Relaxed surfaces of PbZnGa6Ag8Mg16S32 (P-42m)

Miller indices refer to the conventional cell with roughly a = 11.5 Å, c = 10.8 Å. A slab's termination, or an adsorbate's site, needn't be the most stable one. Unless it was free, the lattice is the bulk crystal's, which may come from another functional.

A (110) slab (16 Ag, 12 Ga, 32 Mg, 2 Pb, 64 S and 2 Zn atoms), relaxed in r2SCAN with the first 63 atoms held:
128
Lattice="10.8349 0 0 0 16.2629 0 0 0 28.8194" pbc="T T F"
Ga 10.82 0 11.256
S 1.305 1.864 11.254
S 6.764 2.212 11.274
Ag 0 4.066 11.276
Ga 5.417 4.066 11.276
S 6.764 5.919 11.277
S 1.305 6.268 11.297
Ga 10.82 8.131 11.296
S 1.305 9.995 11.297
S 6.764 10.344 11.277
Ag 0 12.197 11.276
Ga 5.417 12.197 11.276
S 6.764 14.051 11.274
S 1.305 14.399 11.254
Ag 5.435 8.131 11.408
S 9.497 0 13.135
S 4.071 4.067 13.129
S 9.487 8.131 13.135
S 4.071 12.196 13.129
Mg 8.199 2.07 13.242
Mg 8.199 14.193 13.242
S 3.963 0 13.285
Mg 2.636 2.099 13.271
Mg 2.72 6.131 13.311
Mg 8.115 6.101 13.341
Mg 2.72 10.132 13.311
Mg 8.115 10.162 13.341
Mg 2.636 14.164 13.271
S 9.53 4.087 13.478
S 4.032 8.131 13.477
S 9.53 12.176 13.478
Ag 0 0 15.341
Pb 5.417 0 15.341
S 6.872 2.057 15.341
S 1.338 2.206 15.341
Ga 0.015 4.086 15.341
Ag 5.4 4.198 15.341
S 1.348 5.925 15.341
S 6.803 6.267 15.341
Ag 0 8.131 15.341
Zn 5.417 8.131 15.341
S 6.803 9.996 15.341
S 1.348 10.338 15.341
Ag 5.4 12.065 15.341
Ga 0.015 12.177 15.341
S 1.338 14.057 15.341
S 6.872 14.206 15.341
S 9.53 4.087 17.205
S 4.032 8.131 17.206
S 9.53 12.176 17.205
Mg 8.115 6.101 17.342
Mg 8.115 10.162 17.342
S 3.963 0 17.398
Mg 2.636 2.099 17.412
Mg 8.199 2.07 17.441
Mg 2.72 6.131 17.372
Mg 2.72 10.132 17.372
Mg 2.636 14.164 17.412
Mg 8.199 14.193 17.441
S 9.497 0 17.548
S 9.487 8.131 17.548
S 4.071 4.067 17.554
S 4.071 12.196 17.554
Pb 5.386 8.131 6.912
S 6.971 6.096 7
S 6.971 10.167 7
S 1.373 2.228 7.14
S 1.373 14.035 7.14
S 6.765 1.894 7.185
S 1.44 5.937 7.204
S 1.44 10.326 7.204
S 6.765 14.369 7.185
Ag 0.399 0 7.671
Zn 5.74 0 7.733
Ga 0.397 4.084 7.748
Ag 5.83 4.089 7.664
Ag 0.423 8.131 7.732
Ga 0.397 12.179 7.748
Ag 5.83 12.173 7.664
S 3.969 0 9.119
S 9.461 4.092 9.1
S 9.461 12.171 9.1
Mg 2.681 2.013 9.183
Mg 8.098 2.038 9.171
Mg 8.064 6.124 9.181
S 4.111 8.131 9.226
Mg 8.064 10.139 9.181
Mg 8.098 14.224 9.171
Mg 2.681 14.25 9.183
Mg 2.708 6.14 9.281
Mg 2.708 10.123 9.281
S 4.053 4.056 9.441
S 4.053 12.207 9.441
S 9.433 0 9.462
S 9.433 8.131 9.467
Ag 5.46 0 11.158
Ga 0 0 19.438
S 1.26 1.915 19.419
S 6.708 2.151 19.378
Ga 5.438 4.078 19.41
S 6.709 5.972 19.363
S 1.288 6.218 19.383
Ga 0.015 8.131 19.401
S 1.288 10.045 19.383
S 6.709 10.291 19.363
Ga 5.438 12.185 19.41
S 6.708 14.112 19.378
S 1.26 14.348 19.419
Ag 5.064 8.131 19.519
Ag 10.555 4.098 19.603
Ag 10.555 12.164 19.603
Ag 5.226 0 19.726
Mg 8.467 6.003 21.032
Mg 3.08 6.229 21.019
Mg 3.08 10.034 21.019
Mg 8.467 10.26 21.032
Mg 3.043 1.938 21.071
Mg 8.462 2.156 21.065
Mg 8.462 14.107 21.065
Mg 3.043 14.325 21.071
S 9.548 0 21.31
S 4.168 4.067 21.298
S 9.586 8.131 21.3
S 4.168 12.196 21.298
S 4.037 0 21.916
S 9.493 4.078 21.872
S 4.141 8.131 21.855
S 9.493 12.185 21.872

A (110) slab (16 Ag, 12 Ga, 32 Mg, 2 Pb, 64 S and 2 Zn atoms), relaxed in r2SCAN with the first 63 atoms held:
128
Lattice="10.8349 0 0 0 16.2629 0 0 0 28.8194" pbc="T T F"
Ga 10.82 0 11.256
S 1.305 1.864 11.254
S 6.764 2.212 11.274
Ag 0 4.066 11.276
Ga 5.417 4.066 11.276
S 6.764 5.919 11.277
S 1.305 6.268 11.297
Ga 10.82 8.131 11.296
S 1.305 9.995 11.297
S 6.764 10.344 11.277
Ag 0 12.197 11.276
Ga 5.417 12.197 11.276
S 6.764 14.051 11.274
S 1.305 14.399 11.254
Ag 5.435 8.131 11.408
S 9.497 0 13.135
S 4.071 4.067 13.129
S 9.487 8.131 13.135
S 4.071 12.196 13.129
Mg 8.199 2.07 13.242
Mg 8.199 14.193 13.242
S 3.963 0 13.285
Mg 2.636 2.099 13.271
Mg 2.72 6.131 13.311
Mg 8.115 6.101 13.341
Mg 2.72 10.132 13.311
Mg 8.115 10.162 13.341
Mg 2.636 14.164 13.271
S 9.53 4.087 13.478
S 4.032 8.131 13.477
S 9.53 12.176 13.478
Ag 0 0 15.341
Pb 5.417 0 15.341
S 6.872 2.057 15.341
S 1.338 2.206 15.341
Ga 0.015 4.086 15.341
Ag 5.4 4.198 15.341
S 1.348 5.925 15.341
S 6.803 6.267 15.341
Ag 0 8.131 15.341
Zn 5.417 8.131 15.341
S 6.803 9.996 15.341
S 1.348 10.338 15.341
Ag 5.4 12.065 15.341
Ga 0.015 12.177 15.341
S 1.338 14.057 15.341
S 6.872 14.206 15.341
S 9.53 4.087 17.205
S 4.032 8.131 17.206
S 9.53 12.176 17.205
Mg 8.115 6.101 17.342
Mg 8.115 10.162 17.342
S 3.963 0 17.398
Mg 2.636 2.099 17.412
Mg 8.199 2.07 17.441
Mg 2.72 6.131 17.372
Mg 2.72 10.132 17.372
Mg 2.636 14.164 17.412
Mg 8.199 14.193 17.441
S 9.497 0 17.548
S 9.487 8.131 17.548
S 4.071 4.067 17.554
S 4.071 12.196 17.554
Pb 5.144 8.131 6.672
S 6.885 6.183 7.047
S 6.885 10.08 7.047
S 6.713 1.903 7.191
S 1.342 2.236 7.161
S 1.434 5.927 7.219
S 1.434 10.336 7.219
S 1.342 14.027 7.161
S 6.713 14.359 7.191
Ag 5.84 4.122 7.644
Ag 5.84 12.141 7.644
Ag 0.4 0 7.676
Zn 5.712 0 7.735
Ag 0.443 8.131 7.73
Ga 0.366 4.095 7.776
Ga 0.366 12.168 7.776
S 3.949 0 9.128
S 9.426 4.104 9.113
S 9.426 12.159 9.113
Mg 2.68 2.026 9.184
Mg 8.082 2.042 9.166
Mg 8.031 6.158 9.164
S 4.14 8.131 9.167
Mg 8.031 10.105 9.164
Mg 2.68 14.237 9.184
Mg 8.082 14.22 9.166
Mg 2.732 6.173 9.284
Mg 2.732 10.09 9.284
S 4.068 4.059 9.432
S 4.068 12.204 9.432
S 9.425 0 9.457
S 9.447 8.131 9.465
Ag 5.462 0 11.156
Ga 0 0 19.438
S 1.26 1.915 19.419
S 6.708 2.152 19.378
Ga 5.437 4.078 19.41
S 6.707 5.974 19.363
S 1.288 6.218 19.383
Ga 0.015 8.131 19.402
S 1.288 10.045 19.383
S 6.707 10.289 19.363
Ga 5.437 12.185 19.41
S 6.708 14.111 19.378
S 1.26 14.348 19.419
Ag 5.056 8.131 19.518
Ag 10.554 4.099 19.602
Ag 10.554 12.164 19.602
Ag 5.225 0 19.725
Mg 8.465 6.003 21.031
Mg 3.08 6.228 21.019
Mg 3.08 10.035 21.019
Mg 8.465 10.26 21.031
Mg 3.043 1.938 21.071
Mg 8.461 2.156 21.064
Mg 8.461 14.107 21.064
Mg 3.043 14.325 21.071
S 9.547 0 21.31
S 4.167 4.067 21.298
S 9.585 8.131 21.3
S 4.167 12.196 21.298
S 4.037 0 21.916
S 9.492 4.078 21.872
S 4.14 8.131 21.857
S 9.492 12.185 21.872

A (110) slab (16 Ag, 12 Ga, 32 Mg, 2 Pb, 64 S and 2 Zn atoms), relaxed in r2SCAN with the first 61 atoms held:
128
Lattice="10.8349 0 0 0 16.2629 0 0 0 28.9616" pbc="T T F"
Ag 0 0 11.408
Pb 5.417 0 11.408
S 6.872 2.057 11.408
S 1.338 2.206 11.408
Ga 0.015 4.086 11.408
Ag 5.4 4.198 11.408
S 1.348 5.925 11.408
S 6.803 6.267 11.408
Ag 0 8.131 11.408
Zn 5.417 8.131 11.408
S 6.803 9.996 11.408
S 1.348 10.338 11.408
Ag 5.4 12.065 11.408
Ga 0.015 12.177 11.408
S 1.338 14.057 11.408
S 6.872 14.206 11.408
S 9.53 4.087 13.271
S 4.032 8.131 13.273
S 9.53 12.176 13.271
Mg 2.72 6.131 13.439
Mg 8.115 6.101 13.408
Mg 2.72 10.132 13.439
Mg 8.115 10.162 13.408
S 3.963 0 13.464
Mg 2.636 2.099 13.478
Mg 8.199 2.07 13.507
Mg 2.636 14.164 13.478
Mg 8.199 14.193 13.507
S 9.497 0 13.614
S 4.071 4.067 13.62
S 9.487 8.131 13.614
S 4.071 12.196 13.62
Ag 5.435 8.131 15.341
Ga 10.82 0 15.494
S 1.305 1.864 15.495
S 6.764 2.212 15.475
Ag 0 4.066 15.474
Ga 5.417 4.066 15.474
S 6.764 5.919 15.472
S 1.305 6.268 15.452
Ga 10.82 8.131 15.454
S 1.305 9.995 15.452
S 6.764 10.344 15.472
Ag 0 12.197 15.474
Ga 5.417 12.197 15.474
S 6.764 14.051 15.475
S 1.305 14.399 15.495
Ag 5.435 0 15.606
S 9.487 0 17.333
S 4.071 4.064 17.327
S 9.497 8.131 17.333
S 4.071 12.199 17.327
Mg 8.199 6.061 17.44
Mg 8.199 10.202 17.44
Mg 2.72 2 17.509
Mg 8.115 2.031 17.539
Mg 2.636 6.032 17.469
S 3.963 8.131 17.483
Mg 2.636 10.231 17.469
Mg 8.115 14.232 17.539
Mg 2.72 14.262 17.509
S 1.332 1.865 7.217
S 1.4 6.277 7.223
S 1.4 9.986 7.223
S 1.332 14.398 7.217
S 6.794 2.226 7.29
S 6.817 5.935 7.3
S 6.817 10.328 7.3
S 6.794 14.037 7.29
Ag 5.839 0 7.746
Ga 0.364 0 7.81
Ag 0.382 4.104 7.758
Ga 0.4 8.131 7.808
Ag 0.382 12.159 7.758
Ga 5.802 4.098 7.872
Ag 5.763 8.131 7.874
Ga 5.802 12.165 7.872
S 9.457 0 9.213
S 4.02 4.068 9.217
S 9.49 8.131 9.194
S 4.02 12.195 9.217
Mg 2.587 2.105 9.282
Mg 8.179 2.08 9.266
Mg 2.681 6.142 9.307
Mg 2.681 10.121 9.307
Mg 2.587 14.158 9.282
Mg 8.179 14.183 9.266
S 3.879 0 9.398
Mg 8.103 6.115 9.37
Mg 8.103 10.148 9.37
S 9.486 4.087 9.587
S 3.969 8.131 9.594
S 9.486 12.175 9.587
S 4.057 0 17.722
S 9.541 4.043 17.699
S 9.541 12.22 17.699
S 6.771 1.929 19.539
S 1.333 2.145 19.517
S 1.271 5.981 19.495
S 6.828 6.012 19.511
Pb 5.453 8.131 19.541
S 1.271 10.282 19.495
S 6.828 10.251 19.511
S 1.333 14.118 19.517
S 6.771 14.334 19.539
Ga 0.056 4.02 19.563
Ga 0.056 12.243 19.563
Zn 5.432 0 19.651
Ag 10.596 0 19.704
Ag 5.171 3.92 19.735
Ag 10.566 8.131 19.707
Ag 5.171 12.343 19.735
Mg 8.505 1.9 21.179
Mg 3.075 2.066 21.236
Mg 2.925 5.926 21.242
Mg 8.614 6.136 21.189
Mg 8.614 10.127 21.189
Mg 2.925 10.337 21.242
Mg 3.075 14.197 21.236
Mg 8.505 14.362 21.179
S 9.692 4.024 21.492
S 9.692 12.239 21.492
S 4.164 0 21.597
S 3.979 8.131 21.596
S 9.589 0 21.998
S 4.069 4.065 21.984
S 9.505 8.131 21.987
S 4.069 12.198 21.984

A (101) slab (16 Ag, 12 Ga, 32 Mg, 2 Pb, 64 S and 2 Zn atoms), relaxed in r2SCAN with the first 64 atoms held:
128
Lattice="11.4996 0 0 0 15.7999 0 0 0 28.4204" pbc="T T F"
S 7.292 9.469 11.132
S 1.56 9.483 11.165
Mg 0.02 11.384 11.158
S 7.068 13.42 11.156
S 1.312 13.454 11.179
S 1.312 1.406 11.342
Mg 5.771 3.454 11.269
Ag 0 7.43 11.261
Ag 5.75 7.43 11.261
Mg 5.771 11.406 11.252
Ga 0 15.33 11.261
Zn 5.75 15.33 11.261
S 7.068 1.44 11.365
Mg 0.02 3.476 11.364
S 1.56 5.377 11.356
S 7.292 5.391 11.389
S 10.045 11.206 13.148
S 10.188 15.3 13.138
Mg 2.899 1.364 13.239
Mg 8.6 1.395 13.209
S 4.19 3.457 13.153
S 9.927 3.473 13.197
Ga 2.889 5.317 13.231
Mg 8.551 9.223 13.194
Mg 2.948 9.253 13.166
Ag 2.968 13.294 13.155
Ag 8.531 13.318 13.181
S 4.431 15.321 13.174
Ga 8.611 5.338 13.253
S 4.208 7.18 13.289
S 9.94 7.213 13.305
S 4.44 11.177 13.324
S 1.572 5.262 15.096
S 7.31 5.305 15.115
S 1.454 9.09 15.143
S 7.059 9.267 15.124
Ag 0 3.245 15.204
Ag 5.75 3.245 15.204
Mg 11.479 7.092 15.201
Mg 5.728 7.185 15.229
Pb 0 11.145 15.204
Ga 5.75 11.145 15.204
Mg 5.728 15.105 15.179
Mg 11.479 15.198 15.206
S 1.572 1.228 15.312
S 7.31 1.186 15.293
S 7.059 13.023 15.284
S 1.454 13.201 15.265
S 4.44 11.114 17.083
S 4.208 15.11 17.119
S 9.94 15.078 17.103
Ga 2.889 1.173 17.177
Ga 8.611 1.153 17.155
S 9.927 3.018 17.211
Mg 2.899 5.126 17.169
Mg 8.6 5.095 17.198
S 4.431 6.97 17.234
Ag 8.531 8.973 17.226
Mg 2.948 13.038 17.242
Mg 8.551 13.067 17.214
S 4.19 3.034 17.255
S 10.188 6.99 17.269
Ag 2.968 8.997 17.252
S 10.045 11.084 17.259
Pb 11.268 3.633 6.878
S 1.462 1.65 6.973
S 7.13 1.837 7.056
S 1.708 13.56 7.08
S 7.336 13.72 7.182
S 1.461 5.665 7.266
S 7.182 5.514 7.423
S 7.334 9.466 7.354
S 1.606 9.661 7.393
Mg 0.411 15.442 7.675
Mg 6.047 15.597 7.747
Mg 0.362 7.678 7.829
Ag 6.206 11.667 7.772
Ga 6.157 3.598 7.855
Mg 6.036 7.579 7.92
Ag 0.295 11.792 7.857
Ag 2.655 1.509 9.13
S 4.408 3.586 9.223
Mg 2.826 5.493 9.232
S 9.917 7.63 9.243
Ga 8.576 9.502 9.214
Ga 2.865 9.574 9.245
Mg 2.884 13.469 9.171
Mg 8.566 13.501 9.224
Ag 8.514 1.706 9.286
S 10.193 3.627 9.336
S 4.093 7.613 9.288
S 9.886 11.375 9.341
Mg 8.707 5.503 9.383
S 4.23 11.392 9.356
S 4.336 15.414 9.389
S 10.174 15.398 9.392
S 1.518 1.082 19.021
S 7.286 1.056 19.031
S 7.105 5.049 19.085
S 1.321 5.096 19.059
Mg 5.807 10.903 19.142
Mg 5.758 3.034 19.232
Mg 11.453 3.024 19.203
Ga 11.449 6.918 19.199
S 6.985 8.845 19.237
S 1.255 8.851 19.167
S 1.525 12.883 19.232
Zn 5.67 6.857 19.25
Mg 0.044 10.923 19.253
S 7.256 12.902 19.283
Ag 5.563 14.944 19.318
Ag 11.336 14.937 19.287
Ag 3.229 4.687 20.623
Ag 9.022 4.674 20.604
Mg 3.2 8.757 20.559
Mg 8.902 8.821 20.587
Mg 3.206 0.977 20.741
Mg 8.994 0.976 20.734
Ga 3.247 12.852 20.658
Ga 8.997 12.868 20.67
S 10.227 6.921 21.063
S 4.243 10.927 21.061
S 9.994 10.949 21.147
S 4.392 6.846 21.153
S 4.575 2.779 21.306
S 10.366 2.767 21.309
S 4.157 14.652 21.45
S 9.955 14.655 21.433

A (201) slab (24 Ag, 18 Ga, 48 Mg, 3 Pb, 96 S and 3 Zn atoms), relaxed in r2SCAN with the first 88 atoms held:
192
Lattice="11.4996 0 0 0 24.5321 0 0 0 29.6569" pbc="T T F"
S 4.44 5.36 11.539
S 1.56 11.484 11.538
S 7.292 11.46 11.512
S 10.188 17.627 11.537
S 1.572 23.712 11.539
S 7.31 23.759 11.543
S 4.431 17.657 11.564
S 10.045 5.388 11.716
Ag 2.968 15.732 12.198
Ag 8.531 15.763 12.215
Ag 0 9.571 12.289
Ag 5.75 9.571 12.289
Ag 0 21.837 12.289
Ag 5.75 21.837 12.289
Ag 2.968 3.41 12.38
Ag 8.531 3.378 12.363
S 10.045 13.753 12.862
S 4.431 1.484 13.014
S 10.188 1.515 13.041
S 1.56 7.657 13.04
S 4.44 13.782 13.039
S 7.31 19.915 13.035
S 1.572 19.961 13.039
S 7.292 7.681 13.066
Mg 2.948 11.909 13.507
Mg 8.551 11.89 13.543
Mg 5.728 18.098 13.532
Mg 11.479 18.195 13.528
Mg 2.899 24.25 13.545
Mg 5.771 5.809 13.575
Mg 8.6 24.23 13.583
Mg 0.02 5.86 13.657
S 1.454 16.322 14.226
S 1.312 3.893 14.303
S 7.068 3.932 14.313
S 4.208 9.986 14.29
S 9.94 10.022 14.294
S 7.059 16.16 14.301
S 4.19 22.296 14.299
S 9.927 22.267 14.263
Ga 0 2.09 14.828
Zn 5.75 2.09 14.828
Ga 2.889 8.203 14.834
Ga 8.611 8.23 14.848
Pb 0 14.356 14.828
Ga 5.75 14.356 14.828
Ga 2.889 20.509 14.823
Ga 8.611 20.482 14.809
S 7.068 0.248 15.344
S 1.312 0.287 15.354
S 4.19 6.416 15.358
S 9.927 6.446 15.394
S 1.454 12.39 15.431
S 7.059 12.552 15.356
S 4.208 18.726 15.367
S 9.94 18.691 15.363
Mg 0.02 22.852 15.999
Mg 2.899 4.463 16.112
Mg 8.6 4.483 16.074
Mg 11.479 10.517 16.129
Mg 5.728 10.614 16.125
Mg 8.551 16.822 16.114
Mg 5.771 22.903 16.082
Mg 2.948 16.803 16.15
S 4.431 2.696 16.643
S 10.188 2.665 16.616
S 1.572 8.751 16.617
S 7.31 8.797 16.622
S 4.44 14.93 16.618
S 7.292 21.031 16.591
S 1.56 21.055 16.617
S 10.045 14.959 16.795
Ag 2.968 0.771 17.277
Ag 8.531 0.802 17.294
Ag 0 6.876 17.368
Ag 5.75 6.876 17.368
Ag 8.531 12.949 17.442
Ag 0 19.142 17.368
Ag 5.75 19.142 17.368
Ag 2.968 12.98 17.459
S 10.045 23.324 17.941
S 1.572 5 18.118
S 7.31 4.954 18.114
S 4.431 11.055 18.093
S 10.188 11.086 18.12
S 1.56 17.228 18.119
S 7.292 17.252 18.145
S 4.44 23.353 18.118
S 10.039 4.226 7.7
S 4.627 16.399 7.681
S 1.835 10.304 7.823
S 7.322 10.432 7.844
S 10.442 16.438 7.82
S 1.683 22.742 7.81
S 7.61 22.661 7.79
S 4.496 4.433 7.857
Ag 0.076 11.812 8.066
Ag 2.946 17.949 8.11
Ag 8.711 18 8.107
Ag 5.854 24.181 8.071
Mg 6.061 8.703 8.821
Mg 8.846 14.937 8.832
Mg 8.834 2.543 8.872
Mg 3.218 2.815 8.886
Mg 0.333 8.787 8.93
Mg 3.275 14.852 8.858
Mg 0.292 21.237 8.882
Mg 6.093 21.19 8.897
S 1.495 6.711 9.082
S 10.023 0.48 9.165
S 7.144 6.609 9.186
S 4.266 12.716 9.177
S 4.094 0.596 9.288
S 9.816 12.79 9.257
S 1.218 19.001 9.316
S 6.96 19.013 9.276
Ga 5.71 4.901 9.632
Pb 11.378 4.874 9.613
Ga 8.471 10.876 9.628
Zn 5.641 17.084 9.646
Ga 2.769 23.25 9.641
Ga 2.942 10.982 9.71
Ga 11.494 17.09 9.732
Ga 8.66 23.319 9.729
S 6.999 3.032 10.301
S 4.176 9.137 10.302
S 9.909 9.165 10.303
S 1.316 15.272 10.265
S 7.01 15.27 10.264
S 9.889 21.43 10.303
S 4.166 21.478 10.273
S 1.341 2.933 10.388
Mg 0.043 13.28 10.949
Mg 11.49 0.961 11.037
Mg 2.927 7.154 11.041
Mg 8.556 7.207 11.031
Mg 5.781 13.288 10.985
Mg 8.614 19.469 11.028
Mg 5.762 1.082 11.088
Mg 2.954 19.495 11.074
Mg 0.036 3.154 18.557
Mg 5.717 3.168 18.627
Mg 2.95 9.234 18.57
Mg 8.615 9.219 18.646
Mg 5.825 15.357 18.6
Mg 2.93 21.541 18.629
Mg 8.543 21.533 18.621
Mg 0.013 15.502 18.783
S 6.966 1.155 19.319
S 1.38 1.253 19.315
S 9.902 19.593 19.33
S 9.886 7.234 19.353
S 4.165 7.279 19.393
S 7.043 13.439 19.434
S 1.296 13.45 19.364
S 4.176 19.534 19.375
Ga 11.467 11.656 19.92
Ga 2.923 5.405 19.952
Ga 8.512 5.426 19.993
Zn 5.672 11.593 20.016
Ga 2.78 17.785 20.002
Ga 8.635 17.778 19.968
Ga 5.677 23.849 20.014
Pb 11.418 23.812 20.052
S 9.848 3.541 20.327
S 1.23 9.758 20.334
S 4.101 15.877 20.304
S 6.943 9.643 20.393
S 4.293 3.736 20.537
S 7.153 22.166 20.477
S 9.993 16.066 20.57
S 1.471 21.923 20.579
Mg 3.333 1.548 20.737
Mg 0.303 7.554 20.705
Mg 6.09 7.431 20.828
Mg 8.947 13.941 20.751
Mg 0.301 19.82 20.79
Mg 6.054 20.101 20.788
Mg 8.7 1.469 20.887
Mg 3.179 13.735 20.868
Ag 8.672 10.751 21.514
Ag 5.806 16.927 21.526
Ag 0.071 4.557 21.559
Ag 2.972 10.74 21.573
S 1.807 6.11 21.845
S 10.405 12.311 21.807
S 1.604 18.16 21.793
S 7.522 18.484 21.83
S 4.447 24.323 21.765
S 7.461 5.862 21.857
S 4.658 12.288 21.999
S 10.09 24.447 21.996

A (221) slab (24 Ag, 18 Ga, 48 Mg, 3 Pb, 96 S and 3 Zn atoms), relaxed in r2SCAN with the first 74 atoms held:
192
Lattice="16.2629 0 0 8.1315 23.1453 0 0 0 25.4032" pbc="T T F"
S 6.268 7.073 10.58
S 9.995 7.073 10.58
S 10.338 18.685 10.572
S 14.056 18.694 10.575
S 18.469 18.694 10.575
S 22.188 18.685 10.572
Mg 2.07 2.7 11.017
Mg 14.193 2.7 11.017
Mg 14.232 14.182 11.019
Mg 18.294 14.182 11.019
Mg 6.101 2.587 11.08
Mg 10.162 2.587 11.08
Mg 6.061 14.226 11.141
Mg 10.202 14.226 11.141
S 8.131 3.944 11.369
S 16.263 3.953 11.373
S 12.219 15.555 11.388
S 20.307 15.555 11.388
S 4.087 3.864 11.705
S 12.176 3.864 11.705
S 8.131 15.404 11.697
S 16.263 15.395 11.694
Ag 16.263 10.994 11.887
Ga 4.066 10.931 12.005
Ga 12.197 10.931 12.005
Pb 8.131 22.504 12.005
Ag 12.329 22.487 11.999
Zn 16.263 22.504 12.005
Ag 20.196 22.487 11.999
Ag 8.131 10.901 12.135
S 2.057 0.72 12.516
S 6.267 0.656 12.492
S 9.996 0.656 12.492
S 14.206 0.72 12.516
S 5.919 12.191 12.479
S 10.344 12.191 12.479
S 14.051 12.192 12.476
S 18.475 12.192 12.476
Mg 14.164 7.626 12.896
Mg 18.362 7.626 12.896
Mg 6.131 7.691 12.963
Mg 10.132 7.691 12.963
Mg 10.231 19.173 12.966
Mg 22.295 19.173 12.966
Mg 14.262 19.265 12.958
Mg 18.263 19.265 12.958
S 4.067 9.02 13.267
S 12.196 9.02 13.267
S 16.263 20.551 13.264
S 16.263 8.864 13.375
S 8.131 20.42 13.419
S 8.131 8.86 13.579
S 12.199 20.466 13.603
S 20.327 20.466 13.603
Ga 4.086 4.445 13.913
Ag 8.131 4.431 13.908
Ga 12.177 4.445 13.913
Ag 16.263 4.431 13.908
Ga 8.131 15.982 13.921
Ag 12.197 16.003 13.908
Ga 16.263 15.996 13.884
Ag 20.329 16.003 13.908
S 14.399 17.232 14.346
S 18.126 17.232 14.346
S 2.206 5.684 14.378
S 5.925 5.693 14.382
S 10.338 5.693 14.382
S 14.057 5.684 14.378
S 6.268 17.217 14.387
S 9.995 17.217 14.387
Mg 6.101 1.181 14.825
Mg 10.162 1.181 14.825
Mg 14.193 12.844 14.823
Mg 18.333 12.844 14.823
S 4.017 5.555 7.327
S 12.246 5.555 7.327
Pb 8.131 12.494 7.441
S 8.131 17.291 7.39
S 16.263 17.334 7.394
S 8.131 21.2 7.758
Mg 2.149 4.293 7.851
Mg 14.114 4.293 7.851
Mg 5.933 4.398 7.886
Mg 10.33 4.398 7.886
S 8.131 5.328 7.897
S 16.263 5.335 7.862
Mg 6.198 16.105 7.9
Mg 10.065 16.105 7.9
Mg 14.372 16.086 7.863
Mg 18.154 16.086 7.863
S 12.217 17.149 7.862
S 20.309 17.149 7.862
S 2.019 1.939 8.641
S 14.244 1.939 8.641
S 5.863 2.038 8.612
S 10.4 2.038 8.612
S 14.354 13.767 8.575
S 18.171 13.767 8.575
Zn 16.263 12.629 8.7
S 6.217 13.836 8.668
S 10.046 13.836 8.668
Ga 3.957 0.902 8.804
Ga 12.306 0.902 8.804
Ag 8.131 1.014 8.805
Ag 12.173 12.67 8.755
Ag 20.353 12.67 8.755
S 16.263 10.418 9.102
Mg 9.948 20.538 9.088
Mg 22.578 20.538 9.088
S 12.075 21.889 9.109
S 20.451 21.889 9.109
Ag 16.263 0.096 9.162
S 8.131 10.573 9.278
S 16.263 21.886 9.649
S 4.072 10.365 9.72
S 12.191 10.365 9.72
Mg 14.311 9.269 9.786
Mg 18.215 9.269 9.786
Ag 4.114 5.642 9.877
Ag 12.149 5.642 9.877
Mg 6.249 9.364 9.961
Mg 10.014 9.364 9.961
Ag 8.131 17.271 9.964
Ag 16.263 17.304 9.952
Ga 8.131 5.866 10.145
Ga 16.263 5.85 10.105
Ga 12.208 17.469 10.125
Ga 20.318 17.469 10.125
Mg 14.119 21.004 10.104
Mg 18.407 21.004 10.104
S 14.339 7.011 10.505
S 18.187 7.011 10.505
Mg 2.129 1.113 14.982
Mg 14.134 1.113 14.982
Mg 6.13 12.583 15.017
Mg 10.133 12.583 15.017
S 4.098 2.538 15.114
S 12.165 2.538 15.114
S 8.131 14.006 15.056
S 16.263 14.066 15.056
S 16.263 2.301 15.366
S 8.131 2.371 15.397
S 12.132 13.949 15.421
S 20.394 13.949 15.421
Ga 12.213 21.12 15.9
Ga 20.312 21.12 15.9
Zn 8.131 9.441 16.008
Pb 16.263 9.659 15.951
Ag 16.263 21.36 15.988
Ag 8.131 21.361 16.15
S 14.197 10.981 16.341
S 18.329 10.981 16.341
S 14.04 22.373 16.264
S 18.486 22.373 16.264
Ag 4.094 9.576 16.399
Ag 12.169 9.576 16.399
S 6.273 10.699 16.44
S 9.99 10.699 16.44
S 10.377 22.328 16.379
S 22.148 22.328 16.379
Mg 14.093 6.336 16.844
Mg 18.433 6.336 16.844
Mg 10.092 18.045 16.824
Mg 14.318 18.044 16.782
Mg 18.208 18.044 16.782
Mg 22.434 18.045 16.824
Mg 6.063 6.26 16.91
Mg 10.2 6.26 16.91
S 8.131 7.41 16.976
S 12.209 19.195 17.012
S 20.317 19.195 17.012
S 16.263 7.495 17.148
Ga 16.263 3.562 17.227
Ga 8.131 3.522 17.339
Ag 8.131 15.238 17.317
Ga 12.182 15.275 17.251
Ag 16.263 15.286 17.344
Ga 20.344 15.275 17.251
Ag 4.064 3.601 17.442
Ag 12.199 3.601 17.442
S 16.263 19.315 17.381
S 8.131 19.27 17.453
S 4.129 7.462 17.565
S 12.134 7.462 17.565
S 5.94 15.964 18.145
S 10.323 15.964 18.145
S 14.053 15.971 18.12
S 18.472 15.971 18.12
S 1.833 4.279 18.158
S 14.43 4.279 18.158
S 6.279 4.183 18.255
S 9.984 4.183 18.255
